Relaxed structures: P-3m1 Sb2Te(0001) on R-3m KLaO2(0001)

3 cells of Sb2Te(0001) on 4 of KLaO2(0001), with [01-10] along [1-210]; the film is strained by −0.9% and −0.9% in the plane and +1.6% along its normal. The learned potential PET-MAD placed the film on the substrate, for up to three pairs of terminations. DFT then relaxed up to 6 Å on each side of the interface, with the rest of the substrate held and the rest of the film rigid, and the same atoms of each slab alone.

The interface (12 K, 12 La, 24 O, 18 Sb and 9 Te atoms), relaxed in r2SCAN+rVV10:
75
Lattice="-7.4066 0 0 3.7033 -6.4143 0 0 0 50.4" pbc="T T F"
K -2.017 -3.305 7.078
K -3.869 -0.098 7.078
O -0.113 -4.34 8.641
O -1.964 -1.133 8.641
O -3.646 -4.242 8.835
O -5.497 -1.035 8.835
La 1.856 -5.339 9.779
La 0.004 -2.132 9.779
La -1.868 -5.351 10.02
La -3.72 -2.144 10.02
O 1.79 -3.244 11.076
O -0.061 -0.036 11.076
O 0.042 -6.388 11.155
O -1.809 -3.181 11.155
K -3.703 -4.276 12.981
K 0 -4.276 12.981
K -5.555 -1.069 12.981
K -1.852 -1.069 12.981
O -1.852 -5.345 14.865
O 1.852 -5.345 14.865
O -3.703 -2.138 14.865
O 0 -2.138 14.865
La -1.852 -3.207 16.064
La 1.852 -3.207 16.064
La -3.703 0 16.064
La 0 0 16.064
O -3.703 -4.276 17.262
O 0 -4.276 17.262
O -5.555 -1.069 17.262
O -1.852 -1.069 17.262
K -1.852 -5.345 19.147
K 1.852 -5.345 19.147
K -3.703 -2.138 19.147
K 0 -2.138 19.147
O -1.904 -3.236 20.957
O -3.754 -0.033 20.957
O -3.634 -6.376 21.061
O -5.485 -3.169 21.056
La 0.009 -4.273 22.08
La -1.843 -1.066 22.098
La -3.713 -4.282 22.362
La -5.563 -1.078 22.361
O 1.772 -5.388 23.261
O -0.074 -2.189 23.261
O -1.724 -5.274 23.456
O -3.573 -2.065 23.464
K 0.157 -6.29 25.071
K -1.661 -3.139 25.073
Te -2.902 -5.954 27.961
Te 0.795 -3.827 27.985
Te -2.915 -1.691 28.071
Sb -0.477 -5.948 29.694
Sb -4.15 -3.877 29.702
Sb -0.431 -1.701 29.695
Te 2.021 -5.981 31.646
Te -1.684 -3.825 31.636
Te -5.378 -1.701 31.649
Sb -2.917 -5.978 33.623
Sb 0.786 -3.84 33.623
Sb -2.917 -1.702 33.623
Te -0.449 -5.975 35.335
Te -4.152 -3.837 35.335
Te -0.449 -1.699 35.335
Sb 2.018 -5.976 37.952
Sb -1.685 -3.838 37.952
Sb -5.388 -1.7 37.952
Sb -2.915 -5.971 39.483
Sb 0.788 -3.833 39.483
Sb -2.915 -1.695 39.483
Sb -0.445 -5.976 41.815
Sb -4.149 -3.838 41.815
Sb -0.445 -1.699 41.815
Sb 2.022 -5.975 43.345
Sb -1.682 -3.837 43.345
Sb -5.385 -1.699 43.345

The strained slab of P-3m1 Sb2Te(0001) alone (18 Sb and 9 Te atoms), relaxed in r2SCAN+rVV10:
27
Lattice="-7.4066 0 0 3.7033 -6.4143 0 0 0 28.8" pbc="T T F"
Te -2.916 -5.973 6.713
Te 0.787 -3.834 6.713
Te -2.916 -1.696 6.713
Sb -0.448 -5.975 8.398
Sb -4.151 -3.837 8.398
Sb -0.448 -1.699 8.398
Te 2.021 -5.974 10.385
Te -1.682 -3.836 10.385
Te -5.385 -1.698 10.385
Sb -2.916 -5.977 12.349
Sb 0.787 -3.839 12.349
Sb -2.916 -1.701 12.349
Te -0.448 -5.974 14.06
Te -4.151 -3.836 14.06
Te -0.448 -1.698 14.06
Sb 2.019 -5.975 16.678
Sb -1.684 -3.837 16.678
Sb -5.387 -1.699 16.678
Sb -2.914 -5.97 18.209
Sb 0.789 -3.832 18.209
Sb -2.914 -1.694 18.209
Sb -0.444 -5.975 20.541
Sb -4.147 -3.837 20.541
Sb -0.444 -1.698 20.541
Sb 2.023 -5.974 22.07
Sb -1.681 -3.836 22.07
Sb -5.384 -1.698 22.07

The interface (12 K, 12 La, 24 O, 18 Sb and 9 Te atoms), relaxed in r2SCAN+rVV10:
75
Lattice="-7.4066 0 0 3.7033 -6.4143 0 0 0 50.4" pbc="T T F"
K -2.017 -3.305 7.058
K -3.869 -0.098 7.058
O -0.113 -4.34 8.621
O -1.964 -1.133 8.621
O -3.646 -4.242 8.816
O -5.497 -1.035 8.816
La 1.856 -5.339 9.759
La 0.004 -2.132 9.759
La -1.868 -5.351 10
La -3.72 -2.144 10
O 0.042 -6.388 11.135
O -1.809 -3.181 11.135
O 1.79 -3.244 11.056
O -0.061 -0.036 11.056
K -3.703 -4.276 12.961
K 0 -4.276 12.961
K -5.555 -1.069 12.961
K -1.852 -1.069 12.961
O -1.852 -5.345 14.845
O 1.852 -5.345 14.845
O -3.703 -2.138 14.845
O 0 -2.138 14.845
La -1.852 -3.207 16.044
La 1.852 -3.207 16.044
La -3.703 0 16.044
La 0 0 16.044
O -3.703 -4.276 17.243
O 0 -4.276 17.243
O -5.555 -1.069 17.243
O -1.852 -1.069 17.243
K -1.852 -5.345 19.127
K 1.852 -5.345 19.127
K -3.703 -2.138 19.127
K 0 -2.138 19.127
O -1.902 -3.238 20.936
O -3.755 -0.029 20.937
O -3.633 -6.375 21.036
O -5.486 -3.167 21.04
La 0.009 -4.271 22.075
La -1.842 -1.064 22.06
La -3.712 -4.283 22.339
La -5.565 -1.074 22.34
O 1.778 -5.393 23.241
O -0.08 -2.181 23.243
O -1.722 -5.271 23.445
O -3.575 -2.064 23.439
K 0.188 -6.336 25.04
K -1.698 -3.087 25.044
Sb -4.765 -2.783 28.01
Sb -1.065 -0.643 28.044
Sb -1.072 -4.918 28.136
Sb 1.429 -4.916 29.588
Sb -2.326 -2.756 29.602
Sb -6.011 -0.681 29.585
Sb -3.532 -4.921 31.93
Sb 0.168 -2.783 31.93
Sb -3.534 -0.641 31.928
Sb -1.067 -4.922 33.462
Sb -4.77 -2.784 33.462
Sb -1.067 -0.646 33.462
Te 1.4 -4.922 36.078
Te -2.303 -2.784 36.078
Te -6.006 -0.646 36.078
Sb -3.536 -4.921 37.789
Sb 0.167 -2.783 37.789
Sb -3.536 -0.645 37.789
Te -1.068 -4.92 39.732
Te -4.771 -2.782 39.732
Te -1.068 -0.644 39.732
Sb 1.408 -4.92 41.712
Sb -2.295 -2.782 41.712
Sb -5.998 -0.644 41.712
Te -3.535 -4.922 43.407
Te 0.169 -2.784 43.407
Te -3.535 -0.645 43.407

The strained slab of P-3m1 Sb2Te(0001) alone (18 Sb and 9 Te atoms), relaxed in r2SCAN+rVV10:
27
Lattice="-7.4066 0 0 3.7033 -6.4143 0 0 0 28.8" pbc="T T F"
Sb -1.065 -4.92 6.737
Sb -4.77 -2.78 6.735
Sb -1.068 -0.645 6.736
Sb 1.404 -4.916 8.267
Sb -2.3 -2.781 8.265
Sb -6.004 -0.641 8.267
Sb -3.537 -4.92 10.591
Sb 0.166 -2.782 10.591
Sb -3.537 -0.644 10.59
Sb -1.068 -4.919 12.121
Sb -4.771 -2.781 12.121
Sb -1.068 -0.643 12.121
Te 1.399 -4.919 14.737
Te -2.304 -2.781 14.737
Te -6.008 -0.643 14.737
Sb -3.537 -4.917 16.448
Sb 0.166 -2.779 16.448
Sb -3.537 -0.641 16.448
Te -1.069 -4.917 18.39
Te -4.773 -2.779 18.39
Te -1.069 -0.641 18.39
Sb 1.407 -4.917 20.371
Sb -2.296 -2.779 20.371
Sb -6 -0.641 20.371
Te -3.536 -4.918 22.065
Te 0.167 -2.78 22.065
Te -3.536 -0.642 22.065
